Relaxed structures: P63/mmc Hf2S(0001) on Fm-3m Ca(111)

4 cells of Hf2S(0001) on 3 of Ca(111), with [2-1-10] along [1-21]; the film is strained by +1.1% and +1.1% in the plane and −0.8% along its normal. The learned potential PET-MAD placed the film on the substrate, for up to three pairs of terminations. DFT then relaxed up to 6 Å on each side of the interface, with the rest of the substrate held and the rest of the film rigid, and the same atoms of each slab alone.

The interface (12 Ca, 16 Hf and 8 S atoms), relaxed in r2SCAN+rVV10:
36
Lattice="0 6.8034 0 -5.892 -3.4017 0 0 0 34.56" pbc="T T F"
Ca -3.929 0.012 6.541
Ca -0.001 0.012 6.541
Ca -1.965 3.413 6.541
Ca -3.926 -2.265 9.683
Ca -5.89 1.136 9.683
Ca -1.962 1.136 9.683
Ca -3.86 2.232 12.857
Ca -0.003 2.334 12.859
Ca -2.02 5.624 12.859
Ca -5.887 3.392 15.723
Ca -3.935 -0.004 16.243
Ca -1.973 3.398 16.377
S -2.975 -1.679 18.215
S -5.88 0 18.215
S -2.979 1.68 18.215
S -0.02 0.002 18.325
Hf -3.946 -0.002 19.906
Hf -1.006 1.707 19.894
Hf -3.941 3.4 19.894
Hf -1.005 5.094 19.894
Hf -4.93 -1.703 22.247
Hf -1.984 -0.002 22.248
Hf -4.929 1.698 22.248
Hf -1.984 3.4 22.246
S -2.967 -1.704 24.015
S -0.021 -0.004 24.015
S -2.967 1.697 24.015
S -0.021 3.398 24.015
Hf -4.929 -1.704 25.766
Hf -1.983 -0.003 25.766
Hf -4.929 1.698 25.766
Hf -1.983 3.399 25.766
Hf -3.947 -0.009 28.053
Hf -1.001 1.692 28.053
Hf -3.947 3.393 28.053
Hf -1.001 5.094 28.053

The strained slab of P63/mmc Hf2S(0001) alone (16 Hf and 8 S atoms), relaxed in r2SCAN+rVV10:
24
Lattice="0 6.8034 0 -5.892 -3.4017 0 0 0 23.04" pbc="T T F"
S -2.962 -1.694 6.624
S -0.016 0.006 6.624
S -2.962 1.707 6.624
S -0.016 3.408 6.624
Hf -3.947 0.002 8.133
Hf -1.001 1.702 8.132
Hf -3.947 3.403 8.133
Hf -1.001 5.104 8.133
Hf -4.93 -1.701 10.611
Hf -1.984 0 10.611
Hf -4.929 1.701 10.611
Hf -1.984 3.402 10.611
S -2.966 -1.702 12.342
S -0.021 -0.001 12.342
S -2.966 1.7 12.342
S -0.021 3.4 12.342
Hf -4.929 -1.702 14.093
Hf -1.983 -0.001 14.093
Hf -4.929 1.7 14.093
Hf -1.983 3.401 14.093
Hf -3.947 -0.007 16.381
Hf -1.001 1.694 16.381
Hf -3.947 3.395 16.381
Hf -1.001 5.096 16.381

The interface (12 Ca, 16 Hf and 8 S atoms), relaxed in r2SCAN+rVV10:
36
Lattice="0 6.8034 0 -5.892 -3.4017 0 0 0 35.84" pbc="T T F"
Ca -3.929 0.012 6.77
Ca -0.001 0.012 6.77
Ca -1.965 3.413 6.77
Ca -3.926 -2.265 9.912
Ca -5.89 1.136 9.912
Ca -1.962 1.136 9.912
Ca -5.874 -1.145 13.098
Ca -1.961 -1.133 13.103
Ca -3.924 2.246 13.1
Ca -1.954 3.365 16.283
Ca -3.939 0.001 16.418
Ca -0.008 -0.002 16.354
Hf -5.154 -1.513 19.333
Hf -2.022 0.303 19.332
Hf -5.111 2.027 19.343
Hf -2.166 3.736 19.424
Hf -4.097 0.275 21.637
Hf -1.163 2 21.701
Hf -4.119 3.688 21.706
Hf -1.15 5.405 21.706
S -3.128 -1.401 23.434
S -0.18 0.297 23.449
S -3.13 1.981 23.433
S -0.163 3.695 23.433
Hf -4.106 0.291 25.179
Hf -1.16 1.992 25.179
Hf -4.106 3.693 25.179
Hf -1.16 5.394 25.179
Hf -5.091 -1.412 27.582
Hf -2.145 0.289 27.582
Hf -5.091 1.99 27.582
Hf -2.145 3.691 27.582
S -3.131 -1.415 29.097
S -0.185 0.285 29.097
S -3.131 1.986 29.097
S -0.185 3.687 29.097

The strained slab of P63/mmc Hf2S(0001) alone (16 Hf and 8 S atoms), relaxed in r2SCAN+rVV10:
24
Lattice="0 6.8034 0 -5.892 -3.4017 0 0 0 23.04" pbc="T T F"
Hf -5.093 -1.417 6.643
Hf -2.147 0.284 6.643
Hf -5.093 1.985 6.643
Hf -2.147 3.686 6.643
Hf -4.11 0.286 8.956
Hf -1.164 1.987 8.956
Hf -4.11 3.688 8.956
Hf -1.164 5.389 8.956
S -3.128 -1.414 10.718
S -0.182 0.287 10.718
S -3.128 1.988 10.718
S -0.182 3.688 10.718
Hf -4.11 0.285 12.46
Hf -1.164 1.986 12.46
Hf -4.11 3.687 12.46
Hf -1.164 5.388 12.46
Hf -5.095 -1.418 14.863
Hf -2.149 0.283 14.863
Hf -5.095 1.984 14.863
Hf -2.149 3.685 14.863
S -3.135 -1.421 16.378
S -0.189 0.28 16.378
S -3.135 1.98 16.378
S -0.189 3.681 16.378
